Relaxed point defects in BaMgPF (P4/nmm)

Each is one defect in a periodic cell, named by the atoms that it adds and removes. Nearby atoms may have rearranged, and its site needn't be the most stable one. Unless it was free, the lattice is the bulk crystal's, which may come from another functional.

F in place of one Mg atom (Ba12F13Mg11P12, charge -2, atomic moments summing to 0.5 μB), loosely relaxed in r2SCAN:
48
Lattice="-4.3182 8.6364 0 0 -4.3182 -9.5216 -8.6364 -8.6364 0" pbc="T T T"
F -9.666 -7.571 -9.492
F -3.234 -5.39 -9.518
F -5.382 -3.239 -9.481
F -7.537 -1.078 -9.512
F -3.223 -1.127 -9.473
F -5.417 1.077 -9.461
Ba -11.83 -3.214 -8.192
Ba -7.491 -7.555 -7.973
Ba -3.222 1.069 -7.983
Ba -3.214 -3.252 -7.948
Ba -7.559 -3.228 -7.944
Ba -7.545 1.093 -7.947
P -9.62 -5.562 -6.305
P -9.64 -0.925 -6.333
P -5.391 -5.342 -6.173
P -5.38 -1.085 -6.177
P -1.073 -1.075 -6.202
P -5.418 3.2 -6.21
F -11.892 -3.28 -5.722
Mg -5.418 -7.541 -4.779
Mg -11.628 -1.475 -4.829
Mg -7.648 -1.177 -4.776
Mg -3.198 -1.074 -4.771
Mg -5.356 1.1 -4.752
Mg -7.529 3.241 -4.769
Mg -3.024 3.551 -4.828
Mg -9.634 -7.61 -4.748
Mg -7.622 -5.303 -4.738
Mg -5.374 -3.212 -4.696
Mg -5.267 5.368 -4.739
P -7.512 -7.578 -3.306
P -3.186 -3.236 -3.322
P -7.545 1.07 -3.327
P -3.191 1.11 -3.346
P -7.448 -3.227 -3.238
P -3.359 5.376 -2.898
Ba -9.726 -5.351 -1.586
Ba -5.352 -5.366 -1.575
Ba -9.682 -1.146 -1.578
Ba -5.375 -1.057 -1.559
Ba -1.064 -1.101 -1.554
Ba -5.366 3.244 -1.522
F -7.53 -5.347 -0.075
F -9.628 1.078 -0.073
F -5.337 -3.192 -0.025
F -11.853 -1.11 -0.014
F -7.518 -1.069 0
F -1.097 1.103 -0.044

P in place of one F atom (Ba12F11Mg12P13, charge -2), loosely relaxed in r2SCAN:
48
Lattice="-4.3182 8.6364 0 0 -4.3182 -9.5216 -8.6364 -8.6364 0" pbc="T T T"
F -9.758 -7.599 -9.465
F -3.226 -5.403 -9.516
F -7.379 -0.921 -9.511
F -5.343 -7.503 -9.449
Ba -11.973 -3.243 -7.974
Ba -3.234 -3.24 -7.978
Ba -3.252 1.081 -7.967
Ba -7.551 -7.564 -7.946
Ba -7.415 -3.251 -7.95
Ba -7.542 1.079 -7.946
P -5.365 -5.417 -6.163
P -5.366 -1.065 -6.19
P -1.105 -1.072 -6.204
P -5.411 3.233 -6.202
P -9.742 -5.421 -6.147
P -9.715 -1.043 -6.141
Mg -7.56 -9.695 -4.764
Mg -9.727 -7.552 -4.759
Mg -7.564 -5.412 -4.772
Mg -9.716 -3.232 -4.805
Mg -5.384 -3.243 -4.783
Mg -1.083 -3.233 -4.793
Mg -7.556 -1.067 -4.766
Mg -3.231 -1.066 -4.76
Mg -5.39 1.082 -4.766
Mg -3.243 3.231 -4.762
Mg -9.706 1.074 -4.689
Mg -7.544 3.218 -4.747
P -7.599 -7.558 -3.366
P -11.902 -3.254 -3.367
P -7.543 -3.236 -3.385
P -3.216 -3.216 -3.35
P -7.501 1.079 -3.345
P -3.25 1.075 -3.308
Ba -9.724 -5.389 -1.573
Ba -5.394 -5.242 -1.571
Ba -9.724 -1.224 -1.585
Ba -1.08 -1.092 -1.564
Ba -5.391 3.251 -1.557
Ba -5.391 -1.088 -1.545
F -5.301 1.081 -0.054
F -1.155 1.09 -0.062
F -7.724 -5.23 -0.021
F -7.396 -1.254 0.001
F -12.03 -1.23 -0.012
P -9.695 1.098 -0.021
F -3.245 3.234 -0.001
F -5.392 5.408 -0.002

P in place of one F atom (Ba12F11Mg12P13, charge -1, atomic moments summing to 0.5 μB), loosely relaxed in r2SCAN:
48
Lattice="-4.3182 8.6364 0 0 -4.3182 -9.5216 -8.6364 -8.6364 0" pbc="T T T"
F -9.729 -7.626 -9.491
F -5.366 -7.496 -9.483
F -7.49 -5.495 -9.513
F -3.245 -5.391 -9.52
F -7.411 -0.942 -9.512
Ba -7.552 -7.571 -7.969
Ba -3.23 -3.235 -7.97
Ba -7.546 1.1 -7.956
Ba -3.241 1.07 -7.978
Ba -12.091 -3.28 -7.877
Ba -7.37 -3.183 -7.896
P -9.726 -5.417 -6.197
P -5.37 -5.4 -6.172
P -5.368 -1.064 -6.189
P -1.105 -1.068 -6.185
P -5.414 3.23 -6.197
P -9.705 -1.039 -6.15
Mg -7.557 -9.7 -4.77
Mg -9.721 -7.548 -4.764
Mg -7.56 -5.416 -4.777
Mg -9.714 -3.239 -4.83
Mg -5.379 -3.233 -4.771
Mg -1.083 -3.235 -4.777
Mg -7.549 -1.052 -4.757
Mg -5.39 1.087 -4.759
Mg -7.544 3.231 -4.753
Mg -3.235 3.23 -4.773
Mg -3.235 -1.059 -4.749
Mg -9.704 1.083 -4.7
P -11.888 -3.258 -3.365
P -7.544 -3.241 -3.385
P -7.587 -7.561 -3.346
P -3.217 -3.215 -3.336
P -7.51 1.099 -3.339
P -3.241 1.088 -3.317
Ba -9.753 -1.305 -1.652
Ba -9.693 -5.424 -1.566
Ba -5.337 -5.216 -1.617
Ba -1.089 -1.09 -1.554
Ba -5.377 3.256 -1.554
Ba -5.42 -1.054 -1.536
F -7.628 -5.336 -0.012
F -12.015 -1.224 -0.008
P -9.702 1.065 -0.025
F -5.319 1.1 -0.028
F -1.151 1.078 -0.046
F -3.232 3.229 -0.006
F -5.396 5.405 -0.001

P in place of one Ba atom (Ba11F12Mg12P13, charge +1), loosely relaxed in r2SCAN:
48
Lattice="-4.3182 8.6364 0 0 -4.3182 -9.5216 -8.6364 -8.6364 0" pbc="T T T"
F -9.718 -7.548 -9.502
F -3.295 -5.421 -9.516
F -7.515 -1.089 -9.499
Ba -3.28 1.212 -8.082
Ba -7.537 -7.576 -8.036
Ba -7.562 -3.296 -8.026
Ba -3.213 -3.242 -8.044
Ba -7.539 1.087 -8.02
P -11.878 -2.405 -6.353
P -9.634 -5.484 -6.255
P -5.395 -1.128 -6.258
P -5.48 3.168 -6.262
P -9.423 -9.782 -6.192
P -5.397 -5.462 -6.232
P -9.997 -1.153 -6.19
Mg -3.242 3.181 -5.026
Mg -7.52 -5.414 -4.801
Mg -9.628 -3.381 -4.815
Mg -5.385 -3.299 -4.819
Mg -5.413 1.052 -4.835
Mg -7.582 3.169 -4.803
Mg -5.489 5.255 -4.826
Mg -9.647 -7.482 -4.719
Mg -5.442 -7.514 -4.713
Mg -7.485 -1.145 -4.726
Mg -3.302 -1.123 -4.731
Mg -11.872 -0.894 -4.329
P -11.88 -3.261 -3.61
P -3.217 1.058 -3.462
P -7.549 -3.257 -3.381
P -3.23 -3.272 -3.371
P -7.584 1.001 -3.401
P -7.543 -7.439 -3.188
Ba -5.388 -1.119 -1.565
Ba -5.417 3.201 -1.554
Ba -9.682 -5.396 -1.486
Ba -5.411 -5.425 -1.46
Ba -9.645 -1.044 -1.45
Ba -1.163 -1.016 -1.485
F -11.9 -1.366 -0.369
F -1.321 1.117 -0.167
F -7.558 -5.203 -0.139
F -9.478 1.079 -0.125
F -5.384 1.06 -0.058
F -5.449 5.384 -0.076
F -5.346 -3.233 -0.001
F -7.478 -1.122 -0.013
F -3.285 3.309 -0.022

P in place of one Ba atom (Ba11F12Mg12P13, charge -3), loosely relaxed in r2SCAN:
48
Lattice="-4.3182 8.6364 0 0 -4.3182 -9.5216 -8.6364 -8.6364 0" pbc="T T T"
F -9.74 -7.566 -9.483
F -5.335 -7.593 -9.496
F -7.533 -5.521 -9.478
F -5.357 -3.262 -9.501
F -7.489 -1.109 -9.502
F -3.254 -1.021 -9.485
Ba -7.588 -7.815 -7.954
Ba -7.592 -3.305 -7.98
Ba -3.006 -3.233 -8.003
Ba -3.28 1.21 -7.985
Ba -7.542 1.043 -7.944
P -8.67 -10.836 -7.128
P -9.661 -5.399 -6.182
P -5.371 -5.444 -6.184
P -5.42 -1.131 -6.191
P -9.56 -1.015 -6.162
P -5.484 3.053 -6.192
P -1.343 -0.781 -6.088
Mg -0.998 -3.266 -4.999
Mg -11.873 -1.183 -4.984
Mg -9.73 -3.229 -4.857
Mg -3.259 3.268 -4.889
Mg -7.53 -5.425 -4.762
Mg -5.391 -3.283 -4.791
Mg -9.688 -7.453 -4.665
Mg -7.519 -1.097 -4.72
Mg -3.335 -1.092 -4.695
Mg -9.676 1.041 -4.732
Mg -5.418 1.026 -4.744
Mg -7.539 3.179 -4.749
P -7.507 -7.598 -3.353
P -11.892 -3.258 -3.37
P -7.539 -3.253 -3.351
P -3.203 -3.286 -3.379
P -3.277 1.098 -3.34
P -7.518 1.048 -3.238
Ba -1.063 -1.158 -1.647
Ba -5.334 -5.456 -1.535
Ba -9.716 -5.387 -1.543
Ba -9.727 -1.107 -1.522
Ba -5.398 -1.127 -1.469
Ba -5.352 3.211 -1.545
F -1.433 1.016 -0.466
F -7.508 -5.083 -0.41
F -11.905 -1.273 -0.229
F -9.471 1.039 -0.165
F -3.241 -1.157 -0.001
F -5.435 5.359 -0.023

P in place of one Ba atom (Ba11F12Mg12P13, charge -5), loosely relaxed in r2SCAN:
48
Lattice="-4.3182 8.6364 0 0 -4.3182 -9.5216 -8.6364 -8.6364 0" pbc="T T T"
F -9.716 -7.571 -9.487
F -5.368 -7.564 -9.514
F -7.512 -5.528 -9.452
F -3.239 -5.412 -9.515
F -7.505 -1.094 -9.494
F -5.427 1.08 -9.505
F -5.342 -3.242 -9.407
F -3.258 -1.019 -9.444
Ba -7.629 -3.299 -7.956
Ba -2.997 -3.204 -7.96
Ba -3.237 1.237 -7.96
Ba -7.582 -7.812 -7.932
Ba -7.551 1.078 -7.941
P -11.943 -3.138 -6.817
P -9.493 -5.59 -6.198
P -5.4 -1.106 -6.17
P -9.476 -0.84 -6.182
P -5.623 3.008 -6.184
P -5.369 -5.391 -6.149
P -1.36 -0.836 -6.143
Mg -9.922 -3.218 -5.169
Mg -3.256 3.488 -5.172
Mg -7.579 -9.876 -5.077
Mg -0.917 -3.206 -5.084
Mg -9.758 -7.524 -4.679
Mg -7.53 -5.45 -4.725
Mg -5.392 -3.243 -4.75
Mg -7.522 -1.046 -4.71
Mg -3.295 -1.018 -4.686
Mg -9.66 1.09 -4.685
Mg -5.431 1.064 -4.699
Mg -7.56 3.198 -4.685
P -7.582 -3.23 -3.393
P -7.513 -7.624 -3.308
P -3.217 -3.243 -3.33
P -3.321 1.135 -3.251
P -11.894 -3.269 -3.214
P -7.518 1.069 -3.124
Ba -9.787 -5.337 -1.639
Ba -9.735 -1.142 -1.555
Ba -1.024 -1.099 -1.598
Ba -5.334 3.268 -1.55
Ba -5.393 -5.459 -1.493
Ba -5.392 -1.07 -1.483
F -7.599 -5.13 -0.354
F -1.363 1.11 -0.353
F -11.877 -1.269 -0.219
F -9.423 1.021 -0.207

P in place of one Ba atom (Ba11F12Mg12P13, charge -2, atomic moments summing to 0.5 μB), loosely relaxed in r2SCAN:
48
Lattice="-4.3182 8.6364 0 0 -4.3182 -9.5216 -8.6364 -8.6364 0" pbc="T T T"
F -9.732 -7.569 -9.479
F -5.34 -7.582 -9.515
F -7.527 -5.507 -9.493
F -5.371 -3.27 -9.513
F -7.504 -1.105 -9.509
F -3.263 -1.032 -9.476
Ba -7.554 -7.738 -7.992
Ba -7.611 -3.298 -7.994
Ba -3.134 -3.254 -8.028
Ba -7.549 1.043 -7.964
Ba -3.274 1.215 -8.008
P -8.481 -10.912 -7.045
P -9.672 -5.428 -6.2
P -5.377 -5.436 -6.208
P -5.391 -1.121 -6.209
P -9.625 -1.039 -6.182
P -1.258 -0.892 -6.161
P -5.484 3.125 -6.211
Mg -9.736 -3.254 -4.856
Mg -3.256 3.274 -4.897
Mg -5.313 5.361 -4.887
Mg -7.537 -5.425 -4.781
Mg -5.395 -3.282 -4.795
Mg -11.84 -1.166 -4.813
Mg -5.411 1.046 -4.776
Mg -9.685 1.053 -4.752
Mg -7.55 3.194 -4.757
Mg -9.701 -7.478 -4.697
Mg -7.529 -1.103 -4.746
Mg -3.306 -1.109 -4.698
P -7.531 -7.605 -3.366
P -7.547 -3.254 -3.373
P -3.211 -3.276 -3.365
P -3.261 1.081 -3.373
P -11.876 -3.281 -3.314
P -7.525 1.047 -3.289
Ba -1.067 -1.119 -1.583
Ba -5.355 -5.453 -1.538
Ba -9.725 -5.385 -1.545
Ba -9.719 -1.112 -1.518
Ba -5.41 -1.126 -1.507
Ba -5.365 3.216 -1.538
F -7.528 -5.09 -0.38
F -1.415 1.054 -0.357
F -11.895 -1.253 -0.216
F -9.477 1.043 -0.184
F -3.263 -1.144 -0.004
F -5.44 5.371 -0.017

P in place of one Mg atom (Ba12F12Mg11P13, charge +1), loosely relaxed in r2SCAN:
48
Lattice="-4.3182 8.6364 0 0 -4.3182 -9.5216 -8.6364 -8.6364 0" pbc="T T T"
F -9.72 -7.55 -9.517
F -11.88 -5.408 -9.513
F -7.556 -5.393 -9.516
F -3.243 -5.381 -9.521
F -9.711 -3.229 -9.494
F -5.405 -3.23 -9.5
F -1.071 -3.241 -9.492
F -7.557 -1.09 -9.511
Ba -7.546 -7.558 -8
Ba -11.865 -3.235 -7.97
Ba -7.565 -3.233 -7.959
Ba -3.243 -3.227 -7.975
Ba -7.558 1.097 -8.006
Ba -3.245 1.065 -7.989
P -9.714 -0.954 -6.253
P -9.715 -5.464 -6.177
P -5.405 -5.367 -6.187
P -5.412 -1.074 -6.18
P -1.067 -1.098 -6.185
P -5.388 3.232 -6.184
Mg -7.51 -9.67 -4.801
Mg -7.562 -5.457 -4.771
P -9.707 -3.291 -4.803
Mg -5.4 -3.229 -4.802
Mg -1.073 -3.243 -4.811
Mg -7.599 -1.028 -4.793
Mg -3.232 3.168 -4.774
Mg -9.713 -7.606 -4.722
Mg -5.391 -7.514 -4.746
Mg -3.241 -1.079 -4.748
Mg -5.404 1.074 -4.74
Mg -7.555 3.24 -4.747
P -11.637 -3.252 -3.426
P -7.775 -3.251 -3.405
P -7.552 -7.564 -3.295
P -3.232 -3.235 -3.31
P -7.559 1.082 -3.3
P -3.239 1.072 -3.293
Ba -9.715 -5.417 -1.508
Ba -5.385 -5.423 -1.511
Ba -9.713 -1.058 -1.513
Ba -1.083 -1.053 -1.51
Ba -5.393 -1.046 -1.516
Ba -5.413 3.214 -1.516
F -7.548 -5.405 -0.002
F -5.404 -3.228 -0.041
F -3.255 3.236 -0.004
F -5.38 5.402 -0.033

P in place of one Mg atom (Ba12F12Mg11P13, charge +2, atomic moments summing to 0.4 μB), relaxed in r2SCAN:
48
Lattice="-4.3182 8.6364 0 0 -4.3182 -9.5216 -8.6364 -8.6364 0" pbc="T T T"
F -9.714 -7.533 -9.494
F -7.553 -5.42 -9.518
F -3.239 -5.393 -9.519
F -9.706 -3.229 -9.491
F -1.086 -3.232 -9.514
F -7.559 -1.095 -9.505
Ba -7.55 -7.563 -8.011
Ba -11.892 -3.239 -8.005
Ba -7.533 -3.25 -7.99
Ba -3.242 -3.224 -7.993
Ba -7.531 1.091 -8.019
Ba -3.262 1.072 -8.005
P -5.399 -5.444 -6.191
P -5.405 -1.08 -6.2
P -1.077 -1.034 -6.193
P -5.393 3.241 -6.203
P -9.717 -5.24 -6.094
P -9.715 -1.233 -6.101
Mg -7.588 -9.655 -4.769
Mg -7.522 -5.46 -4.763
Mg -5.372 -3.251 -4.844
P -9.712 -3.242 -4.782
Mg -1.105 -3.225 -4.85
Mg -3.247 -1.061 -4.753
Mg -7.519 -1.037 -4.763
Mg -5.397 1.08 -4.757
Mg -7.548 3.221 -4.754
Mg -3.28 3.194 -4.763
Mg -9.731 -7.55 -4.696
Mg -9.698 1.071 -4.7
P -11.613 -3.23 -3.457
P -7.81 -3.249 -3.446
P -7.556 -7.557 -3.302
P -3.237 -3.238 -3.335
P -7.546 1.065 -3.303
P -3.247 1.095 -3.304
Ba -9.721 -5.401 -1.496
Ba -5.371 -5.43 -1.512
Ba -9.714 -1.054 -1.504
Ba -5.38 -1.068 -1.512
Ba -1.094 -1.05 -1.515
Ba -5.418 3.21 -1.521
F -7.538 -5.391 -0.004
F -5.4 -3.255 -0.012
F -11.884 -1.09 -0.003
F -5.39 1.077 -0.001
F -3.261 3.251 -0.012
F -5.384 5.404 -0.047

Ba in place of one F atom (Ba13F11Mg12P12, charge +1), loosely relaxed in r2SCAN:
48
Lattice="-4.3182 8.6364 0 0 -4.3182 -9.5216 -8.6364 -8.6364 0" pbc="T T T"
F -7.794 -5.146 -9.514
F -1.085 -3.261 -9.461
Ba -9.628 -3.245 -9.5
F -5.383 1.105 -9.512
F -5.405 -3.195 -9.435
Ba -7.557 -7.562 -8
Ba -3.248 -3.237 -7.965
Ba -7.603 1.056 -8.035
Ba -3.198 1.102 -8.022
Ba -12.277 -3.252 -7.585
Ba -7.153 -3.233 -7.491
P -9.721 -5.419 -6.312
P -9.724 -1.096 -6.283
P -5.343 -5.447 -6.169
P -1.113 -1.062 -6.162
P -5.341 -0.983 -6.173
P -5.44 3.212 -6.142
Mg -9.734 -3.28 -4.945
Mg -7.566 -9.676 -4.784
Mg -9.702 -7.553 -4.766
Mg -7.566 -5.494 -4.822
Mg -5.295 -3.173 -4.801
Mg -7.551 -1.003 -4.795
Mg -9.714 1.054 -4.77
Mg -1.132 -3.238 -4.699
Mg -3.221 -1.009 -4.699
Mg -5.393 1.101 -4.695
Mg -7.553 3.206 -4.707
Mg -3.237 3.184 -4.748
P -7.559 -3.237 -3.521
P -11.872 -3.277 -3.415
P -7.499 -7.563 -3.287
P -3.237 -3.19 -3.291
P -3.213 1.107 -3.251
P -7.607 1.067 -3.232
Ba -5.484 -5.032 -1.939
Ba -9.736 -1.487 -1.947
Ba -9.685 -5.508 -1.541
Ba -1.039 -1.062 -1.508
Ba -5.445 -0.97 -1.501
Ba -5.434 3.235 -1.481
F -9.649 -3.329 -0.064
F -5.469 -3.163 -0.06
F -7.311 -5.714 -0.033
F -3.246 -1.069 -0.024
F -11.604 -0.827 -0.01
F -7.811 2.997 -0.009
F -3.227 3.231 -0.019

Ba in place of one F atom (Ba13F11Mg12P12, charge +3), loosely relaxed in r2SCAN:
48
Lattice="-4.3182 8.6364 0 0 -4.3182 -9.5216 -8.6364 -8.6364 0" pbc="T T T"
F -5.403 1.097 -9.512
F -1.051 -3.328 -9.431
F -5.449 -3.138 -9.424
Ba -3.244 -3.231 -7.973
Ba -7.613 1.108 -8.025
Ba -3.214 1.066 -8.018
Ba -7.579 -7.596 -7.946
Ba -12.18 -3.306 -7.62
Ba -7.323 -3.22 -7.649
P -9.733 -5.455 -6.258
P -5.389 -5.409 -6.187
P -9.752 -1.091 -6.248
P -1.088 -1.06 -6.183
P -5.403 -0.996 -6.218
P -5.455 3.209 -6.161
Mg -9.763 -3.305 -4.931
Mg -5.332 -3.156 -4.867
Mg -7.569 -9.718 -4.75
Mg -7.568 -5.461 -4.802
Mg -7.588 -1.004 -4.814
Mg -3.242 -1.01 -4.762
Mg -9.729 -7.57 -4.731
Mg -5.415 -7.567 -4.747
Mg -3.263 -5.401 -4.74
Mg -1.134 -3.238 -4.737
Mg -5.425 1.097 -4.71
Mg -3.263 3.162 -4.746
P -7.564 -3.231 -3.554
P -11.909 -3.311 -3.407
P -7.516 -7.58 -3.262
P -3.239 -3.155 -3.343
P -3.252 1.08 -3.268
P -7.652 1.095 -3.238
Ba -5.442 -4.686 -1.883
Ba -9.716 -1.804 -1.902
Ba -9.69 -5.635 -1.507
Ba -1.065 -1.097 -1.514
Ba -5.446 -0.836 -1.506
Ba -5.433 3.263 -1.499
Ba -9.765 1.085 -0.525
F -7.26 -5.696 -0.042
F -9.629 -3.472 -0.014
F -5.519 -2.995 -0.007
F -3.267 -1.046 -0.023
F -11.544 -0.857 -0.047
F -7.948 -0.763 -0.042
F -7.967 2.996 -0.043
F -3.24 3.211 -0.025

Ba in place of one F atom (Ba13F11Mg12P12, charge -1), relaxed in r2SCAN:
48
Lattice="-4.3182 8.6364 0 0 -4.3182 -9.5216 -8.6364 -8.6364 0" pbc="T T T"
F -5.368 -7.522 -9.477
F -7.447 -5.49 -9.473
F -3.261 -5.387 -9.499
F -5.43 1.04 -9.479
F -9.614 -7.629 -9.437
F -1.061 -3.184 -9.394
Ba -7.603 -3.223 -8.066
Ba -3.255 -3.218 -7.951
Ba -7.496 -7.597 -7.91
Ba -3.228 1.048 -7.949
Ba -7.548 1.085 -7.936
Ba -11.908 -3.028 -7.273
P -5.333 -5.363 -6.287
P -9.756 -5.344 -6.227
P -5.364 -1.045 -6.206
P -5.383 3.251 -6.182
P -9.68 -1.048 -6.124
P -1.093 -1.021 -6.118
Mg -7.505 -5.282 -4.924
Mg -9.755 -7.486 -4.796
Mg -5.367 -3.225 -4.847
Mg -7.502 -1.051 -4.767
Mg -9.615 1.142 -4.8
Mg -5.395 1.1 -4.77
Mg -7.539 3.228 -4.763
Mg -9.652 -3.22 -4.742
Mg -1.12 -3.233 -4.738
Mg -3.256 -1.034 -4.74
Mg -3.253 3.221 -4.729
Mg -11.842 -1.002 -4.643
P -7.528 -7.381 -3.589
P -7.481 -3.255 -3.363
P -11.866 -3.229 -3.385
P -3.249 -3.218 -3.355
P -7.529 1.092 -3.305
P -3.227 1.1 -3.277
Ba -9.352 -1.364 -1.667
Ba -9.82 -5.306 -1.609
Ba -5.253 -5.218 -1.622
Ba -1.286 -1.261 -1.603
Ba -5.393 3.222 -1.55
Ba -5.37 -1.056 -1.544
Ba -11.635 0.777 -0.77
F -11.826 -1.641 -0.399
F -7.619 -5.387 -0.061
F -5.371 1.102 -0.011
F -3.245 3.241 -0.026
F -7.509 3.295 -0.019

Ba in place of one F atom (Ba13F11Mg12P12, charge -3), relaxed in r2SCAN:
48
Lattice="-4.3182 8.6364 0 0 -4.3182 -9.5216 -8.6364 -8.6364 0" pbc="T T T"
F -9.697 -7.546 -9.455
F -7.452 -5.488 -9.516
F -3.276 -5.408 -9.494
F -7.484 -1.048 -9.504
F -5.44 1.057 -9.518
F -5.329 -7.519 -9.45
Ba -7.523 -7.62 -7.961
Ba -7.628 -3.277 -8.011
Ba -3.239 -3.2 -7.965
Ba -3.232 1.218 -8.011
Ba -7.529 1.071 -7.925
Ba -11.733 -3.28 -6.97
P -5.342 -5.408 -6.233
P -9.602 -1.067 -6.172
P -5.354 -1.055 -6.227
P -1.063 -1.05 -6.199
P -5.389 3.216 -6.164
P -9.623 -5.453 -6.035
Mg -5.367 -3.233 -4.861
Mg -1.127 -3.232 -4.764
Mg -3.225 -1.052 -4.798
Mg -9.594 1.061 -4.771
Mg -5.387 1.079 -4.771
Mg -7.531 3.213 -4.751
Mg -9.675 -7.596 -4.716
Mg -7.448 -5.403 -4.736
Mg -9.544 -3.213 -4.683
Mg -7.482 -1.055 -4.743
Mg -11.794 -1.049 -4.718
Mg -3.226 3.13 -4.706
P -11.856 -3.271 -3.495
P -7.435 -7.586 -3.401
P -3.247 -3.222 -3.355
P -7.418 -3.223 -3.317
P -3.244 1.039 -3.293
P -7.493 1.094 -3.293
Ba -9.894 -5.208 -1.667
Ba -5.23 -5.247 -1.607
Ba -9.513 -1.151 -1.628
Ba -1.275 -1.206 -1.649
Ba -5.418 3.207 -1.555
Ba -5.378 -1.086 -1.55
F -11.908 -1.568 -0.609
Ba -7.501 -7.58 -0.441
F -7.62 -5 -0.427
F -1.424 1.161 -0.264
F -5.382 1.087 0
F -3.298 3.327 -0.027

Ba in place of one F atom (Ba13F11Mg12P12, charge +2, atomic moments summing to 0.4 μB), loosely relaxed in r2SCAN:
48
Lattice="-4.3182 8.6364 0 0 -4.3182 -9.5216 -8.6364 -8.6364 0" pbc="T T T"
F -1.078 -3.287 -9.457
F -5.441 -3.18 -9.439
Ba -7.627 1.072 -8.054
Ba -7.585 -7.563 -8.007
Ba -3.257 -3.237 -7.985
Ba -3.212 1.089 -8.04
Ba -12.236 -3.274 -7.606
Ba -7.225 -3.241 -7.541
P -9.735 -5.442 -6.289
P -9.75 -1.072 -6.262
P -5.378 -5.431 -6.176
P -1.122 -1.062 -6.186
P -5.381 -0.99 -6.198
P -5.453 3.21 -6.161
Mg -9.761 -3.288 -4.955
Mg -7.588 -9.685 -4.788
Mg -7.594 -5.48 -4.821
Mg -5.328 -3.162 -4.828
Mg -7.579 -1 -4.811
Mg -3.258 3.177 -4.754
Mg -9.733 -7.56 -4.749
Mg -5.418 -7.568 -4.747
Mg -1.145 -3.239 -4.726
Mg -3.246 -1.015 -4.736
Mg -5.419 1.099 -4.705
Mg -7.571 3.216 -4.739
P -7.583 -3.234 -3.537
P -11.9 -3.281 -3.422
P -7.53 -7.564 -3.284
P -3.251 -3.183 -3.322
P -3.248 1.09 -3.265
P -7.63 1.083 -3.242
Ba -5.485 -4.911 -1.962
Ba -9.741 -1.587 -1.964
Ba -9.701 -5.559 -1.532
Ba -1.068 -1.072 -1.512
Ba -5.461 -0.926 -1.508
Ba -5.455 3.238 -1.488
Ba -9.675 1.082 -0.191
F -9.661 -3.365 -0.082
F -5.503 -3.119 -0.071
F -7.307 -5.687 -0.041
F -3.271 -1.062 -0.027
F -11.593 -0.855 -0.036
F -7.848 -0.841 -0.015
F -7.871 3.022 -0.026
F -3.246 3.221 -0.026
F -5.403 5.419 -0.004

Ba in place of one F atom (Ba13F11Mg12P12, charge -2, atomic moments summing to 0.5 μB), loosely relaxed in r2SCAN:
48
Lattice="-4.3182 8.6364 0 0 -4.3182 -9.5216 -8.6364 -8.6364 0" pbc="T T T"
F -9.69 -7.55 -9.451
F -5.339 -7.517 -9.465
F -7.469 -5.46 -9.508
F -3.264 -5.418 -9.495
F -5.44 1.059 -9.514
Ba -7.516 -7.595 -7.952
Ba -7.605 -3.238 -8.017
Ba -3.238 -3.206 -7.981
Ba -3.233 1.191 -8.009
Ba -7.539 1.067 -7.927
Ba -11.739 -3.227 -6.995
P -5.352 -5.41 -6.23
P -5.357 -1.074 -6.235
P -1.076 -1.054 -6.179
P -5.39 3.214 -6.177
P -9.651 -5.43 -6.071
P -9.609 -1.048 -6.144
Mg -7.468 -5.39 -4.756
Mg -5.362 -3.239 -4.845
Mg -1.125 -3.246 -4.758
Mg -3.238 -1.059 -4.795
Mg -9.611 1.077 -4.751
Mg -5.381 1.069 -4.781
Mg -7.531 3.215 -4.757
Mg -9.697 -7.577 -4.738
Mg -9.562 -3.216 -4.687
Mg -7.477 -1.061 -4.748
Mg -11.805 -1.033 -4.705
Mg -3.236 3.143 -4.702
P -11.856 -3.259 -3.465
P -7.483 -7.552 -3.413
P -3.239 -3.236 -3.354
P -7.436 -3.228 -3.327
P -3.244 1.044 -3.295
P -7.485 1.088 -3.3
Ba -9.888 -5.227 -1.654
Ba -9.474 -1.235 -1.666
Ba -5.245 -5.239 -1.616
Ba -1.265 -1.214 -1.645
Ba -5.403 3.217 -1.555
Ba -5.368 -1.08 -1.545
F -11.886 -1.557 -0.592
Ba -7.425 -7.606 -0.437
F -7.636 -5.038 -0.352
F -1.377 1.139 -0.26
F -5.382 1.09 -0.011
F -7.492 3.269 -0.002
F -3.285 3.313 -0.02

Ba in place of one P atom (Ba13F12Mg12P11, charge +1, atomic moments summing to 0.6 μB), loosely relaxed in r2SCAN:
48
Lattice="-4.3182 8.6364 0 0 -4.3182 -9.5216 -8.6364 -8.6364 0" pbc="T T T"
F -7.483 -9.76 -9.498
F -7.506 -5.382 -9.503
F -3.319 -5.373 -9.501
F -5.429 -3.301 -9.497
F -9.677 -3.172 -9.505
F -1.071 -3.235 -9.457
F -7.602 -1.116 -9.503
Ba -7.564 -7.569 -8.024
Ba -11.838 -3.288 -7.958
Ba -3.266 -3.19 -7.986
Ba -7.544 1.076 -8.032
Ba -7.562 -3.245 -7.91
Ba -3.228 1.087 -7.823
P -9.712 -5.425 -6.266
P -9.706 -1.066 -6.274
P -1.104 -1.062 -6.28
P -5.397 3.209 -6.293
P -5.398 -5.389 -6.235
P -5.382 -1.086 -6.233
Mg -9.701 -7.565 -4.82
Mg -5.411 -7.557 -4.85
Mg -7.556 -5.387 -4.81
Mg -3.23 -5.38 -4.841
Mg -9.763 -3.234 -4.774
Mg -5.391 -3.248 -4.768
Mg -11.874 -1.121 -4.799
Mg -7.567 -1.099 -4.828
Mg -3.228 -1.114 -4.789
Mg -5.391 1.079 -4.824
Mg -3.24 3.294 -4.758
Mg -5.346 5.391 -4.789
P -7.541 -7.565 -3.357
P -7.555 1.08 -3.402
P -3.245 1.078 -3.362
P -3.222 -3.256 -3.337
P -7.562 -3.232 -3.345
Ba -3.234 5.405 -1.774
Ba -9.434 -5.602 -1.595
Ba -5.385 -5.349 -1.575
Ba -5.409 -1.13 -1.577
Ba -1.348 -0.885 -1.585
Ba -9.468 -0.814 -1.595
Ba -5.639 2.97 -1.594
F -9.759 -3.226 -0.228
F -11.874 -1.129 -0.22
F -3.243 3.297 -0.229
F -5.353 5.38 -0.236
F -5.391 -3.231 -0.033
